Relaxed structures from a DFT study of interstitial H at the coincidence interface of Si-terminated CoSi2(111) with bcc Ta(110)

They can include metastable forms and reference structures, such as a clean host or a free molecule. Learned potentials proposed many of the starting structures, and made any amorphous part.

A periodic cell (Co40HSi80Ta64), relaxed in r2SCAN with the first 46 atoms held:
185
Lattice="-7.5171 6.51 0 -11.2757 -6.51 0 -0.9638 0.3663 21.6601" pbc="T T T"
Co -14.222 -3.535 0.444
Co -8.584 -0.28 0.444
Si -12.315 -4.67 0.644
Si -6.677 -1.415 0.644
Si -8.768 -4.629 0.677
Si -3.13 -1.374 0.677
Si -12.531 1.862 0.696
Si -6.893 5.117 0.696
Si -10.67 -1.389 0.8
Si -14.338 -1.29 0.833
Si -5.032 1.866 0.8
Si -8.7 1.965 0.833
Ta -9.664 -2.753 18.799
Ta -4.026 0.502 18.799
Ta -12.078 1.443 18.819
Ta -6.44 4.698 18.819
Ta -12.563 -4.245 18.931
Ta -6.924 -0.99 18.931
Ta -17.401 0.978 18.903
Ta -14.606 2.638 18.903
Ta -11.763 4.233 18.903
Ta -8.968 5.893 18.903
Ta -15.198 -3.142 18.991
Ta -12.2 -1.425 18.959
Ta -14.822 -0.315 18.952
Ta -9.559 0.113 18.991
Ta -6.562 1.83 18.959
Ta -9.183 2.94 18.952
Si -11.538 -5.493 20.914
Si -13.61 -2.161 20.919
Si -5.9 -2.238 20.914
Si -7.972 1.094 20.919
Si -15.421 1.192 20.938
Si -9.783 4.447 20.938
Si -9.727 -1.806 21.067
Si -11.273 0.977 21.098
Si -4.089 1.449 21.067
Si -5.635 4.232 21.098
Co -11.519 -3.186 21.329
Co -5.881 0.069 21.329
Co -7.893 -3.146 21.434
Co -13.409 0.112 21.387
Co -2.255 0.109 21.434
Co -7.771 3.367 21.387
Co -17.198 -0.037 21.517
Co -11.56 3.218 21.517
Si -10.672 -3.489 2.181
Si -6.95 -3.495 2.169
Si -16.327 -0.261 2.224
Si -12.577 -0.229 2.232
Si -5.034 -0.234 2.182
Si -1.313 -0.24 2.169
Si -10.69 2.994 2.224
Si -6.94 3.026 2.231
Si -14.591 -3.434 2.57
Si -8.953 -0.18 2.57
Co -8.83 -4.578 2.944
Co -12.617 -4.515 2.864
Co -6.979 -1.26 2.864
Co -3.193 -1.323 2.946
Co -12.609 1.935 2.96
Co -6.971 5.19 2.959
Co -10.786 -1.352 3.068
Co -14.465 -1.265 3.12
Co -5.148 1.905 3.068
Co -8.827 1.99 3.119
Si -10.733 -5.658 3.703
Si -5.095 -2.403 3.707
Si -8.828 -2.42 3.758
Si -3.191 0.836 3.757
Si -14.473 0.891 3.823
Si -8.836 4.147 3.822
Si -12.618 -2.388 3.902
Si -10.769 0.89 3.857
Si -6.98 0.867 3.898
Si -5.131 4.146 3.859
Si -12.606 -4.567 5.21
Si -6.969 -1.311 5.211
Si -8.817 -4.592 5.252
Si -3.18 -1.335 5.255
Si -12.632 1.917 5.291
Si -6.992 5.173 5.289
Si -14.491 -1.297 5.406
Si -10.757 -1.281 5.352
Si -8.854 1.958 5.405
Si -5.121 1.976 5.352
Co -10.758 -5.691 5.987
Co -8.799 -2.351 6.042
Co -5.123 -2.436 5.994
Co -3.163 0.909 6.04
Co -6.97 0.816 6.244
Co -14.497 0.874 6.154
Co -10.755 0.876 6.165
Co -8.857 4.13 6.152
Co -5.118 4.134 6.169
Co -12.606 -2.44 6.25
Si -10.633 -3.523 6.535
Si -4.995 -0.264 6.539
Si -14.553 -3.464 6.93
Si -7.01 -3.472 6.882
Si -16.417 -0.183 6.894
Si -12.637 -0.204 6.94
Si -8.913 -0.212 6.927
Si -1.371 -0.215 6.878
Si -6.999 3.05 6.943
Si -10.776 3.069 6.886
Si -10.885 -5.655 8.272
Si -5.248 -2.415 8.281
Si -8.913 -2.312 8.311
Si -3.28 0.949 8.307
Si -14.582 0.95 8.418
Si -10.819 0.926 8.434
Si -8.934 4.203 8.416
Si -5.184 4.188 8.438
Si -12.916 -2.282 8.47
Si -7.267 0.969 8.464
Co -11.004 -3.405 8.657
Co -5.362 -0.169 8.665
Co -12.663 -0.186 9.332
Co -16.522 -0.036 9.269
Co -7.016 3.062 9.344
Co -10.866 3.208 9.252
Co -7.146 -3.45 9.39
Co -14.673 -3.397 9.448
Co -1.504 -0.177 9.362
Co -9.026 -0.149 9.438
Si -9.298 -4.304 9.685
Si -10.824 -1.516 9.697
Si -3.635 -1.058 9.659
Si -5.183 1.721 9.703
Si -12.57 -4.418 9.849
Si -6.937 -1.177 9.848
Si -12.643 1.982 9.832
Si -7.022 5.234 9.834
Si -14.655 -1.086 9.858
Si -9.011 2.149 9.854
Ta -10.99 -3.411 11.781
Ta -13.63 -2.336 11.841
Ta -8.342 -1.91 11.814
Ta -5.341 -0.198 11.779
Ta -18.818 0.301 11.771
Ta -7.981 0.887 11.837
Ta -2.698 1.366 11.813
Ta -13.235 3.491 11.814
Ta -16.293 -1.066 11.872
Ta -13.453 0.543 11.869
Ta -15.979 1.74 11.949
Ta -10.653 2.202 11.873
Ta -7.789 3.72 11.856
Ta -10.364 4.987 11.93
Ta -10.884 -0.572 11.967
Ta -5.222 2.659 11.972
H -8.558 5.357 12.47
Ta -12.497 -4.299 14.192
Ta -9.68 -2.677 14.214
Ta -12.281 -1.465 14.233
Ta -6.857 -1.055 14.192
Ta -14.859 -0.246 14.243
Ta -4.039 0.575 14.217
Ta -17.439 0.976 14.214
Ta -12.037 1.378 14.239
Ta -6.636 1.781 14.237
Ta -14.605 2.623 14.224
Ta -11.803 4.224 14.212
Ta -15.062 -3.086 14.257
Ta -9.431 0.164 14.255
Ta -9.218 2.986 14.262
Ta -6.378 4.626 14.255
Ta -8.972 5.89 14.281
Ta -11.114 -3.497 16.525
Ta -8.264 -1.864 16.542
Ta -5.475 -0.248 16.526
Ta -18.834 0.178 16.543
Ta -13.453 0.556 16.548
Ta -2.623 1.39 16.546
Ta -16.022 1.802 16.535
Ta -13.201 3.426 16.528
Ta -10.389 5.053 16.548
Ta -13.681 -2.278 16.589
Ta -16.248 -1.048 16.563
Ta -10.862 -0.652 16.566
Ta -8.042 0.972 16.589
Ta -10.617 2.202 16.562
Ta -5.22 2.601 16.568
Ta -7.814 3.812 16.552

A periodic cell (Co40HSi80Ta64), relaxed in r2SCAN with the first 46 atoms held:
185
Lattice="-7.5171 6.51 0 -11.2757 -6.51 0 -0.9638 0.3663 21.6601" pbc="T T T"
Co -14.222 -3.535 0.444
Co -8.584 -0.28 0.444
Si -12.315 -4.67 0.644
Si -6.677 -1.415 0.644
Si -8.768 -4.629 0.677
Si -3.13 -1.374 0.677
Si -12.531 1.862 0.696
Si -6.893 5.117 0.696
Si -10.67 -1.389 0.8
Si -14.338 -1.29 0.833
Si -5.032 1.866 0.8
Si -8.7 1.965 0.833
Ta -9.664 -2.753 18.799
Ta -4.026 0.502 18.799
Ta -12.078 1.443 18.819
Ta -6.44 4.698 18.819
Ta -12.563 -4.245 18.931
Ta -6.924 -0.99 18.931
Ta -17.401 0.978 18.903
Ta -14.606 2.638 18.903
Ta -11.763 4.233 18.903
Ta -8.968 5.893 18.903
Ta -15.198 -3.142 18.991
Ta -12.2 -1.425 18.959
Ta -14.822 -0.315 18.952
Ta -9.559 0.113 18.991
Ta -6.562 1.83 18.959
Ta -9.183 2.94 18.952
Si -11.538 -5.493 20.914
Si -13.61 -2.161 20.919
Si -5.9 -2.238 20.914
Si -7.972 1.094 20.919
Si -15.421 1.192 20.938
Si -9.783 4.447 20.938
Si -9.727 -1.806 21.067
Si -11.273 0.977 21.098
Si -4.089 1.449 21.067
Si -5.635 4.232 21.098
Co -11.519 -3.186 21.329
Co -5.881 0.069 21.329
Co -7.893 -3.146 21.434
Co -13.409 0.112 21.387
Co -2.255 0.109 21.434
Co -7.771 3.367 21.387
Co -17.198 -0.037 21.517
Co -11.56 3.218 21.517
Si -10.67 -3.491 2.182
Si -6.949 -3.496 2.17
Si -16.326 -0.262 2.224
Si -12.576 -0.23 2.232
Si -5.032 -0.235 2.182
Si -1.311 -0.241 2.169
Si -10.688 2.993 2.224
Si -6.938 3.025 2.232
Si -14.589 -3.436 2.57
Si -8.951 -0.181 2.57
Co -8.829 -4.579 2.945
Co -12.615 -4.516 2.864
Co -6.977 -1.261 2.865
Co -3.191 -1.324 2.946
Co -12.607 1.934 2.959
Co -6.97 5.189 2.96
Co -10.784 -1.353 3.068
Co -14.463 -1.266 3.12
Co -5.146 1.903 3.068
Co -8.825 1.989 3.119
Si -10.731 -5.659 3.706
Si -5.093 -2.404 3.707
Si -8.826 -2.421 3.758
Si -3.188 0.835 3.759
Si -14.471 0.891 3.822
Si -8.833 4.145 3.824
Si -12.616 -2.39 3.899
Si -10.766 0.889 3.858
Si -6.978 0.866 3.899
Si -5.129 4.145 3.859
Si -12.603 -4.569 5.21
Si -6.966 -1.312 5.212
Si -8.815 -4.594 5.253
Si -3.176 -1.339 5.255
Si -12.627 1.916 5.29
Si -6.99 5.171 5.29
Si -14.489 -1.299 5.406
Si -10.755 -1.283 5.353
Si -8.851 1.957 5.406
Si -5.116 1.974 5.352
Co -10.757 -5.693 5.993
Co -8.796 -2.352 6.042
Co -5.119 -2.437 5.993
Co -3.159 0.905 6.043
Co -12.605 -2.443 6.245
Co -6.965 0.816 6.245
Co -14.492 0.873 6.153
Co -10.752 0.875 6.167
Co -8.854 4.128 6.156
Co -5.115 4.132 6.169
Si -10.63 -3.523 6.538
Si -4.992 -0.267 6.537
Si -14.55 -3.468 6.93
Si -7.005 -3.475 6.88
Si -16.411 -0.185 6.889
Si -12.634 -0.209 6.941
Si -8.908 -0.213 6.927
Si -1.367 -0.218 6.881
Si -6.995 3.049 6.946
Si -10.773 3.068 6.888
Si -10.881 -5.668 8.28
Si -5.244 -2.413 8.28
Si -8.907 -2.318 8.309
Si -3.27 0.942 8.313
Si -14.569 0.945 8.416
Si -10.815 0.923 8.434
Si -8.932 4.202 8.419
Si -5.178 4.179 8.439
Si -12.906 -2.292 8.466
Si -7.261 0.97 8.466
Co -10.996 -3.424 8.663
Co -5.353 -0.167 8.662
Co -12.656 -0.197 9.335
Co -16.504 -0.04 9.257
Co -10.869 3.212 9.257
Co -7.135 -3.453 9.394
Co -14.665 -3.408 9.445
Co -9.02 -0.152 9.432
Co -1.498 -0.194 9.389
Co -7.013 3.059 9.35
Si -9.278 -4.308 9.679
Si -10.817 -1.53 9.688
Si -3.635 -1.058 9.674
Si -5.18 1.717 9.712
Si -6.925 -1.171 9.843
Si -12.636 1.973 9.83
Si -7.001 5.239 9.833
Si -12.57 -4.429 9.854
Si -14.651 -1.1 9.855
Si -9.015 2.159 9.851
Ta -10.984 -3.434 11.782
Ta -13.623 -2.339 11.835
Ta -8.305 -1.957 11.789
Ta -5.341 -0.201 11.785
Ta -18.876 0.245 11.818
Ta -7.929 0.955 11.804
Ta -2.709 1.348 11.811
Ta -13.223 3.483 11.814
Ta -16.299 -1.054 11.873
Ta -10.931 -0.579 11.94
Ta -13.471 0.547 11.864
Ta -15.984 1.723 11.95
Ta -10.661 2.213 11.871
Ta -7.816 3.815 11.873
Ta -5.238 2.682 11.97
Ta -10.343 4.997 11.953
H -9.112 -0.378 12.49
Ta -12.5 -4.304 14.188
Ta -15.067 -3.084 14.249
Ta -9.684 -2.692 14.225
Ta -12.282 -1.469 14.233
Ta -6.845 -1.058 14.206
Ta -14.859 -0.247 14.246
Ta -4.042 0.578 14.211
Ta -17.446 0.974 14.219
Ta -12.04 1.381 14.242
Ta -6.639 1.79 14.236
Ta -14.605 2.621 14.229
Ta -9.22 3.01 14.249
Ta -11.802 4.229 14.217
Ta -6.397 4.635 14.241
Ta -8.968 5.881 14.228
Ta -9.443 0.184 14.309
Ta -11.117 -3.503 16.528
Ta -8.263 -1.862 16.545
Ta -5.471 -0.244 16.526
Ta -18.839 0.173 16.533
Ta -13.455 0.556 16.549
Ta -2.626 1.391 16.54
Ta -16.024 1.8 16.539
Ta -13.2 3.427 16.534
Ta -7.815 3.815 16.55
Ta -10.384 5.057 16.538
Ta -13.683 -2.281 16.583
Ta -16.254 -1.047 16.561
Ta -10.867 -0.653 16.575
Ta -8.038 0.981 16.601
Ta -10.614 2.204 16.566
Ta -5.222 2.604 16.562

A periodic cell (Co40HSi80Ta64), relaxed in r2SCAN with the first 46 atoms held:
185
Lattice="-7.5171 6.51 0 -11.2757 -6.51 0 -0.9638 0.3663 21.6601" pbc="T T T"
Co -14.222 -3.535 0.444
Co -8.584 -0.28 0.444
Si -12.315 -4.67 0.644
Si -6.677 -1.415 0.644
Si -8.768 -4.629 0.677
Si -3.13 -1.374 0.677
Si -12.531 1.862 0.696
Si -6.893 5.117 0.696
Si -10.67 -1.389 0.8
Si -14.338 -1.29 0.833
Si -5.032 1.866 0.8
Si -8.7 1.965 0.833
Ta -9.664 -2.753 18.799
Ta -4.026 0.502 18.799
Ta -12.078 1.443 18.819
Ta -6.44 4.698 18.819
Ta -12.563 -4.245 18.931
Ta -6.924 -0.99 18.931
Ta -17.401 0.978 18.903
Ta -14.606 2.638 18.903
Ta -11.763 4.233 18.903
Ta -8.968 5.893 18.903
Ta -15.198 -3.142 18.991
Ta -12.2 -1.425 18.959
Ta -14.822 -0.315 18.952
Ta -9.559 0.113 18.991
Ta -6.562 1.83 18.959
Ta -9.183 2.94 18.952
Si -11.538 -5.493 20.914
Si -13.61 -2.161 20.919
Si -5.9 -2.238 20.914
Si -7.972 1.094 20.919
Si -15.421 1.192 20.938
Si -9.783 4.447 20.938
Si -9.727 -1.806 21.067
Si -11.273 0.977 21.098
Si -4.089 1.449 21.067
Si -5.635 4.232 21.098
Co -11.519 -3.186 21.329
Co -5.881 0.069 21.329
Co -7.893 -3.146 21.434
Co -13.409 0.112 21.387
Co -2.255 0.109 21.434
Co -7.771 3.367 21.387
Co -17.198 -0.037 21.517
Co -11.56 3.218 21.517
Si -10.671 -3.491 2.182
Si -6.949 -3.496 2.169
Si -16.327 -0.263 2.224
Si -12.577 -0.23 2.232
Si -5.032 -0.236 2.182
Si -1.311 -0.241 2.169
Si -10.689 2.993 2.224
Si -6.938 3.025 2.232
Si -14.589 -3.436 2.57
Si -8.952 -0.182 2.57
Co -8.83 -4.58 2.945
Co -12.615 -4.517 2.865
Co -6.977 -1.262 2.864
Co -3.192 -1.325 2.946
Co -12.608 1.934 2.959
Co -6.97 5.188 2.96
Co -10.785 -1.353 3.068
Co -14.464 -1.267 3.12
Co -5.146 1.902 3.068
Co -8.826 1.989 3.119
Si -10.731 -5.66 3.707
Si -5.094 -2.405 3.707
Si -8.827 -2.421 3.757
Si -3.189 0.834 3.76
Si -14.472 0.89 3.822
Si -8.834 4.145 3.823
Si -12.617 -2.39 3.9
Si -10.767 0.889 3.857
Si -6.978 0.865 3.897
Si -5.13 4.144 3.859
Si -12.604 -4.57 5.211
Si -6.967 -1.314 5.211
Si -8.817 -4.595 5.253
Si -3.177 -1.339 5.255
Si -12.629 1.915 5.289
Si -6.991 5.17 5.29
Si -14.491 -1.3 5.406
Si -10.756 -1.284 5.352
Si -8.852 1.954 5.405
Si -5.117 1.972 5.352
Co -10.758 -5.694 5.994
Co -8.798 -2.353 6.039
Co -5.12 -2.438 5.993
Co -3.159 0.904 6.044
Co -12.607 -2.444 6.246
Co -6.966 0.813 6.242
Co -14.494 0.872 6.152
Co -10.754 0.874 6.165
Co -8.854 4.126 6.155
Co -5.117 4.13 6.168
Si -10.631 -3.523 6.538
Si -4.993 -0.267 6.538
Si -14.552 -3.469 6.931
Si -7.007 -3.474 6.878
Si -16.412 -0.188 6.889
Si -12.635 -0.209 6.94
Si -8.911 -0.215 6.927
Si -1.368 -0.221 6.881
Si -6.996 3.045 6.945
Si -10.774 3.066 6.887
Si -10.882 -5.671 8.281
Si -5.244 -2.417 8.28
Si -8.912 -2.321 8.306
Si -3.271 0.94 8.313
Si -14.574 0.944 8.415
Si -10.816 0.922 8.434
Si -8.931 4.195 8.418
Si -5.18 4.176 8.438
Si -12.909 -2.291 8.467
Si -7.26 0.963 8.463
Co -11.001 -3.426 8.664
Co -5.35 -0.173 8.665
Co -12.656 -0.193 9.334
Co -16.507 -0.045 9.258
Co -7.018 3.054 9.346
Co -10.866 3.204 9.258
Co -14.668 -3.408 9.445
Co -7.139 -3.45 9.384
Co -9.019 -0.162 9.423
Co -1.497 -0.2 9.389
Si -9.278 -4.312 9.675
Si -10.821 -1.534 9.691
Si -3.628 -1.065 9.666
Si -5.185 1.713 9.715
Si -12.574 -4.434 9.848
Si -12.65 1.98 9.829
Si -7.001 5.23 9.836
Si -6.927 -1.172 9.852
Si -14.65 -1.099 9.857
Si -9.014 2.144 9.857
Ta -10.985 -3.445 11.78
Ta -13.617 -2.341 11.835
Ta -8.33 -1.917 11.809
Ta -5.321 -0.207 11.781
Ta -18.871 0.24 11.819
Ta -7.894 0.929 11.793
Ta -2.701 1.359 11.817
Ta -13.262 3.488 11.819
Ta -16.296 -1.051 11.872
Ta -10.896 -0.599 11.949
Ta -13.452 0.538 11.87
Ta -15.978 1.735 11.95
Ta -10.703 2.254 11.854
Ta -7.823 3.804 11.871
Ta -5.238 2.679 11.97
Ta -10.342 5.013 11.952
H -9.664 0.773 12.486
Ta -12.497 -4.302 14.191
Ta -15.065 -3.084 14.249
Ta -9.68 -2.678 14.215
Ta -12.28 -1.468 14.232
Ta -6.856 -1.054 14.194
Ta -14.859 -0.249 14.245
Ta -4.039 0.58 14.216
Ta -17.442 0.975 14.214
Ta -6.637 1.791 14.236
Ta -14.61 2.62 14.234
Ta -11.808 4.231 14.217
Ta -6.396 4.636 14.237
Ta -8.964 5.883 14.233
Ta -9.423 0.157 14.303
Ta -12.051 1.387 14.255
Ta -9.215 3.027 14.261
Ta -11.115 -3.5 16.526
Ta -8.264 -1.862 16.546
Ta -5.474 -0.244 16.526
Ta -18.837 0.176 16.534
Ta -2.624 1.392 16.543
Ta -16.025 1.801 16.539
Ta -13.201 3.427 16.535
Ta -10.384 5.059 16.538
Ta -13.682 -2.28 16.584
Ta -16.254 -1.048 16.561
Ta -10.865 -0.656 16.576
Ta -13.457 0.555 16.551
Ta -8.037 0.977 16.598
Ta -10.613 2.207 16.565
Ta -5.221 2.604 16.563
Ta -7.812 3.818 16.55

A periodic cell (Co40HSi80Ta64), relaxed in r2SCAN with the first 46 atoms held:
185
Lattice="-7.5171 6.51 0 -11.2757 -6.51 0 -0.9638 0.3663 21.6601" pbc="T T T"
Co -14.222 -3.535 0.444
Co -8.584 -0.28 0.444
Si -12.315 -4.67 0.644
Si -6.677 -1.415 0.644
Si -8.768 -4.629 0.677
Si -3.13 -1.374 0.677
Si -12.531 1.862 0.696
Si -6.893 5.117 0.696
Si -10.67 -1.389 0.8
Si -14.338 -1.29 0.833
Si -5.032 1.866 0.8
Si -8.7 1.965 0.833
Ta -9.664 -2.753 18.799
Ta -4.026 0.502 18.799
Ta -12.078 1.443 18.819
Ta -6.44 4.698 18.819
Ta -12.563 -4.245 18.931
Ta -6.924 -0.99 18.931
Ta -17.401 0.978 18.903
Ta -14.606 2.638 18.903
Ta -11.763 4.233 18.903
Ta -8.968 5.893 18.903
Ta -15.198 -3.142 18.991
Ta -12.2 -1.425 18.959
Ta -14.822 -0.315 18.952
Ta -9.559 0.113 18.991
Ta -6.562 1.83 18.959
Ta -9.183 2.94 18.952
Si -11.538 -5.493 20.914
Si -13.61 -2.161 20.919
Si -5.9 -2.238 20.914
Si -7.972 1.094 20.919
Si -15.421 1.192 20.938
Si -9.783 4.447 20.938
Si -9.727 -1.806 21.067
Si -11.273 0.977 21.098
Si -4.089 1.449 21.067
Si -5.635 4.232 21.098
Co -11.519 -3.186 21.329
Co -5.881 0.069 21.329
Co -7.893 -3.146 21.434
Co -13.409 0.112 21.387
Co -2.255 0.109 21.434
Co -7.771 3.367 21.387
Co -17.198 -0.037 21.517
Co -11.56 3.218 21.517
Si -10.67 -3.491 2.182
Si -6.948 -3.496 2.17
Si -16.325 -0.262 2.224
Si -12.575 -0.23 2.232
Si -5.032 -0.235 2.182
Si -1.311 -0.24 2.17
Si -10.688 2.994 2.224
Si -6.938 3.025 2.231
Si -14.588 -3.436 2.57
Si -8.951 -0.181 2.57
Co -8.828 -4.579 2.946
Co -12.614 -4.516 2.865
Co -6.977 -1.262 2.865
Co -3.191 -1.324 2.946
Co -12.606 1.934 2.959
Co -6.969 5.189 2.958
Co -10.784 -1.353 3.069
Co -14.461 -1.266 3.12
Co -5.145 1.903 3.067
Co -8.824 1.989 3.119
Si -10.73 -5.659 3.705
Si -5.093 -2.404 3.706
Si -8.826 -2.421 3.759
Si -3.188 0.835 3.759
Si -14.47 0.891 3.821
Si -8.833 4.146 3.821
Si -12.615 -2.39 3.902
Si -10.766 0.889 3.857
Si -6.977 0.865 3.898
Si -5.128 4.144 3.856
Si -12.603 -4.568 5.212
Si -6.965 -1.313 5.212
Si -8.814 -4.593 5.254
Si -3.176 -1.337 5.255
Si -12.625 1.916 5.289
Si -6.988 5.171 5.288
Si -14.486 -1.3 5.406
Si -10.753 -1.284 5.353
Si -8.85 1.956 5.404
Si -5.115 1.972 5.351
Co -10.756 -5.693 5.99
Co -8.795 -2.353 6.043
Co -5.118 -2.437 5.993
Co -3.158 0.904 6.044
Co -6.965 0.815 6.243
Co -14.489 0.873 6.152
Co -10.75 0.875 6.165
Co -8.851 4.128 6.151
Co -5.113 4.13 6.164
Co -12.602 -2.441 6.25
Si -10.629 -3.524 6.544
Si -4.992 -0.267 6.544
Si -14.547 -3.468 6.931
Si -7.003 -3.474 6.879
Si -16.41 -0.187 6.882
Si -12.63 -0.207 6.944
Si -8.907 -0.214 6.928
Si -1.366 -0.218 6.879
Si -6.993 3.047 6.941
Si -10.771 3.069 6.883
Si -10.882 -5.666 8.276
Si -5.241 -2.414 8.281
Si -8.905 -2.319 8.31
Si -3.273 0.939 8.312
Si -14.564 0.947 8.414
Si -10.809 0.926 8.433
Si -8.926 4.2 8.414
Si -5.176 4.18 8.431
Si -12.904 -2.287 8.472
Si -7.259 0.966 8.464
Co -10.997 -3.42 8.671
Co -5.354 -0.171 8.673
Co -16.503 -0.046 9.244
Co -10.859 3.21 9.247
Co -12.647 -0.191 9.341
Co -7.01 3.062 9.339
Co -7.136 -3.454 9.389
Co -14.666 -3.404 9.444
Co -9.016 -0.153 9.435
Co -1.498 -0.195 9.384
Si -9.274 -4.319 9.67
Si -10.806 -1.525 9.695
Si -3.63 -1.062 9.674
Si -5.178 1.721 9.708
Si -12.575 -4.434 9.849
Si -14.649 -1.09 9.849
Si -12.632 1.984 9.835
Si -7.002 5.236 9.828
Si -6.931 -1.179 9.851
Si -9.007 2.152 9.851
Ta -10.958 -3.498 11.765
Ta -13.677 -2.355 11.825
Ta -8.345 -1.897 11.815
Ta -5.344 -0.191 11.782
Ta -18.877 0.226 11.819
Ta -7.983 0.921 11.836
Ta -2.706 1.349 11.816
Ta -13.248 3.498 11.819
Ta -16.302 -1.055 11.867
Ta -10.844 -0.523 11.936
Ta -13.462 0.557 11.866
Ta -15.973 1.74 11.947
Ta -10.659 2.231 11.871
Ta -7.821 3.794 11.866
Ta -5.251 2.674 11.971
Ta -10.344 5.003 11.957
H -11.926 -2.005 12.465
Ta -12.502 -4.319 14.209
Ta -9.668 -2.68 14.224
Ta -6.862 -1.047 14.19
Ta -14.859 -0.249 14.248
Ta -9.428 0.176 14.248
Ta -4.046 0.577 14.212
Ta -17.44 0.974 14.214
Ta -12.041 1.385 14.242
Ta -6.646 1.788 14.233
Ta -14.605 2.625 14.231
Ta -9.221 3.011 14.247
Ta -11.81 4.23 14.216
Ta -6.4 4.633 14.239
Ta -8.97 5.877 14.233
Ta -15.076 -3.089 14.255
Ta -12.28 -1.449 14.291
Ta -11.111 -3.499 16.529
Ta -8.261 -1.861 16.543
Ta -5.477 -0.245 16.524
Ta -18.838 0.172 16.532
Ta -2.628 1.389 16.543
Ta -16.022 1.801 16.538
Ta -13.203 3.43 16.534
Ta -7.817 3.814 16.549
Ta -10.387 5.056 16.539
Ta -13.685 -2.282 16.597
Ta -16.254 -1.05 16.563
Ta -10.858 -0.648 16.574
Ta -13.454 0.555 16.552
Ta -8.044 0.978 16.585
Ta -10.617 2.208 16.562
Ta -5.226 2.603 16.563
